Relaxed surfaces of CuGeAsS (I212121)

Miller indices refer to the conventional cell with roughly a = 5.5 Å, b = 5.5 Å, c = 10.8 Å. A slab's termination, or an adsorbate's site, needn't be the most stable one. Unless it was free, the lattice is the bulk crystal's, which may come from another functional.

A (112) slab (8 As, 8 Cu, 8 Ge and 8 S atoms), relaxed in r2SCAN with the first 16 atoms held:
32
Lattice="6.5918 0 0 -0.0882 7.7734 0 0 0 24.5167" pbc="T T F"
Ge 5.858 1.02 10.236
Cu 2.458 6.849 10.209
Ge 2.698 2.965 10.351
Cu 6.009 4.908 10.379
S 0.428 2.925 11.038
As 3.736 5.03 10.988
S 0.323 6.914 11.119
As 3.651 0.922 11.169
Cu 0.211 3.011 13.348
Ge 3.522 4.955 13.375
Cu 3.761 1.071 13.518
Ge 0.362 6.9 13.49
As 1.489 1.192 14.127
S 4.684 6.86 14.177
S 4.667 3.076 14.258
As 1.315 4.858 14.308
Ge 1.581 4.895 6.795
Ge 4.806 6.795 6.804
Cu 1.747 0.886 7.811
As 6.03 1.042 7.82
Cu 4.812 3.026 7.797
S 2.689 6.713 7.937
As 6.004 5.017 7.994
S 2.594 2.975 8.052
Cu 4.623 7.007 16.515
Ge 1.447 1.086 16.56
Ge 4.839 3.094 16.627
Cu 1.58 5.105 16.658
As 5.927 5.189 17.236
S 2.622 3.069 17.251
S 2.523 7.096 17.348
As 5.841 1.096 17.607

A (102) slab (12 As, 12 Cu, 12 Ge and 12 S atoms), relaxed in r2SCAN:
48
Lattice="5.4438 0 0 0 15.3806 0 0 0 23.9524" pbc="T T F"
As 2.792 12.464 6.779
Ge 1.027 14.266 6.908
As 2.495 4.727 7.08
S 2.757 8.614 7.095
S 2.719 0.582 7.291
Cu 1.834 2.604 7.561
Ge 1.837 10.559 7.66
Cu 1.698 6.786 7.757
Ge 3.955 4.487 8.937
Cu 3.834 12.261 8.939
Cu 4.073 8.323 8.958
Ge 4.082 0.634 9.121
As 0.087 2.618 9.114
S 5.396 6.463 9.149
As 5.318 10.369 9.063
S 5.345 14.065 9.091
Cu 1.332 14.035 10.886
As 2.559 0.676 11.004
S 2.712 4.552 10.997
As 2.872 8.382 11.02
Ge 1.268 10.216 11.009
S 2.655 12.135 10.991
Cu 1.344 2.698 11.111
Ge 1.353 6.507 11.081
Cu 4.066 4.354 12.841
Ge 4.075 0.545 12.871
As 5.281 6.376 12.948
Ge 3.99 12.216 12.944
As 0.15 14.05 12.932
S 5.434 2.5 12.956
S 5.376 10.298 12.962
Cu 4.054 8.398 13.067
S 2.674 0.59 14.804
As 2.809 4.434 14.838
Ge 1.36 6.418 14.832
S 2.623 8.368 14.861
As 2.596 12.063 14.89
Ge 1.234 2.565 15.016
Cu 1.113 10.172 15.014
Cu 1.351 14.109 14.995
Cu 4.42 0.266 16.196
Ge 4.559 11.874 16.292
Cu 4.556 4.448 16.391
S 5.441 6.47 16.661
As 5.217 2.325 16.872
S 0.035 13.818 16.858
Ge 3.749 8.167 17.044
As 0.07 9.969 17.174

A (121) slab (10 As, 10 Cu, 10 Ge and 10 S atoms), relaxed in r2SCAN with the first 15 atoms held:
40
Lattice="6.5918 0 0 0.3282 10.244 0 0 0 25.8669" pbc="T T F"
As 5.147 8.408 10.917
Cu 2.875 7.8 11.046
S 3.872 1.816 11.344
Ge 1.602 1.201 11.651
As 2.985 5.583 11.834
Ge 0.778 4.764 12.291
S 1.969 9.271 12.597
Cu 6.425 8.408 12.896
As 0.563 2.599 13.299
Cu 4.883 1.991 13.427
S 6.208 6.251 13.726
Ge 3.938 5.636 14.033
As 5.321 10.018 14.216
Ge 3.114 9.199 14.672
S 3.976 3.462 14.979
As 4.778 6.188 7.261
S 3.739 0.549 8.016
As 3.45 3.006 8.007
Ge 2.844 5.508 8.482
Cu 2.31 9.594 8.762
Cu 1.344 3.587 9.036
S 1.661 7.489 9.018
Ge 5.995 6.851 9.242
As 0.671 1.221 9.383
Ge 4.994 0.371 9.883
S 6.276 4.717 10.242
Cu 3.72 3.889 10.262
Cu 1.808 2.646 15.379
As 2.813 7.033 15.65
Cu 0.501 6.571 15.832
S 1.525 0.371 15.975
Ge 6.121 9.937 16.502
As 0.732 4.382 16.638
Ge 5.218 3.344 17.044
Cu 4.542 6.728 17.175
Cu 2.887 1.183 17.471
S 6.363 7.942 17.469
As 5.076 1.232 18.212
Ge 2.077 3.318 18.287
S 3.987 4.771 18.276

A (011) slab (12 As, 12 Cu, 12 Ge and 12 S atoms), relaxed in r2SCAN:
48
Lattice="5.5496 0 0 0 11.9586 0 0 0 28.6812" pbc="T T F"
S 1.49 8.417 7.174
As 4.274 5.944 7.985
As 1.489 11.905 7.966
Cu 0.308 9.927 8.32
Cu 2.789 4.414 8.75
Ge 2.671 7.625 8.781
Ge 0.153 1.502 9.153
S 4.077 9.512 9.555
S 1.094 3.57 9.726
Ge 2.759 11.35 9.97
Ge 5.433 5.602 10.063
As 4.07 1.267 10.802
As 1.438 7.244 10.85
Cu 0.026 9.098 11.233
Cu 2.802 3.211 11.285
S 1.425 10.816 11.885
S 4.179 4.905 11.971
Cu 5.535 0.561 12.551
Cu 2.722 6.542 12.674
As 1.378 2.42 13.003
As 4.172 8.37 12.993
Ge 2.745 10.155 13.733
Ge 5.535 4.223 13.773
S 4.069 0.103 14.263
S 1.295 6.092 14.418
Ge 2.76 1.972 14.908
Ge 5.52 7.999 14.949
As 4.153 3.775 15.679
As 1.397 9.784 15.688
Cu 5.497 11.612 16.007
Cu 2.76 5.634 16.13
S 1.404 1.29 16.71
S 4.2 7.338 16.796
Cu 0.027 2.984 17.396
Cu 2.801 9.056 17.448
As 4.212 10.91 17.831
As 1.296 4.929 17.879
Ge 2.658 0.593 18.618
Ge 5.534 6.804 18.711
S 3.869 2.626 18.955
S 1.302 8.642 19.126
Ge 2.928 4.693 19.528
Cu 0.014 1.781 19.931
Ge 5.445 10.529 19.901
Cu 3.083 8.227 20.361
As 1.499 0.251 20.696
As 4.263 6.249 20.715
S 4.265 9.737 21.508

A (011) slab (12 As, 12 Cu, 12 Ge and 12 S atoms), relaxed in r2SCAN with the first 22 atoms held:
48
Lattice="6.5918 0 0 1.9197 10.0679 0 0 0 29.3526" pbc="T T F"
As 0.605 1.81 11.516
As 4.86 6.844 11.516
Cu 1.709 3.852 11.917
Cu 5.965 8.886 11.917
S 3.844 3.234 12.588
S 8.1 8.268 12.588
Cu 0.495 0.23 13.26
Cu 4.75 5.263 13.26
As 7.023 4.789 13.661
As 4.687 9.822 13.661
Ge 3.806 1.766 14.451
Ge 1.47 6.8 14.451
S 6.075 1.37 15.012
S 3.739 6.403 15.012
Ge 0.646 3.359 15.573
Ge 4.902 8.393 15.573
As 2.853 2.853 16.363
As 7.108 7.887 16.363
Cu 3.957 4.895 16.764
Cu 8.213 9.929 16.764
S 6.092 4.277 17.436
S 3.756 9.311 17.436
S 6.146 7.092 7.772
Cu 4.279 8.076 8.076
As 4.84 3.635 8.693
As 2.452 9.165 8.802
Cu 6.674 8.965 8.91
Ge 1.728 1.305 9.407
Cu 2.587 3.739 9.354
Ge 5.773 5.744 9.549
S 1.469 5.456 10.232
S 3.822 0.401 10.263
Ge 2.693 7.497 10.639
Ge 5.03 2.332 10.689
Cu 6.973 6.284 18.06
Cu 2.844 1.336 18.203
As 2.664 5.824 18.378
As 5.109 0.718 18.646
Ge 3.659 7.788 19.245
Ge 6.064 2.826 19.373
S 5.908 7.49 19.689
S 1.699 2.524 19.92
Ge 2.905 4.524 20.35
Ge 6.901 9.409 20.728
Cu 6.324 5.729 20.972
As 5.045 3.836 21.328
As 2.514 8.223 21.412
S 1.779 6.046 21.839
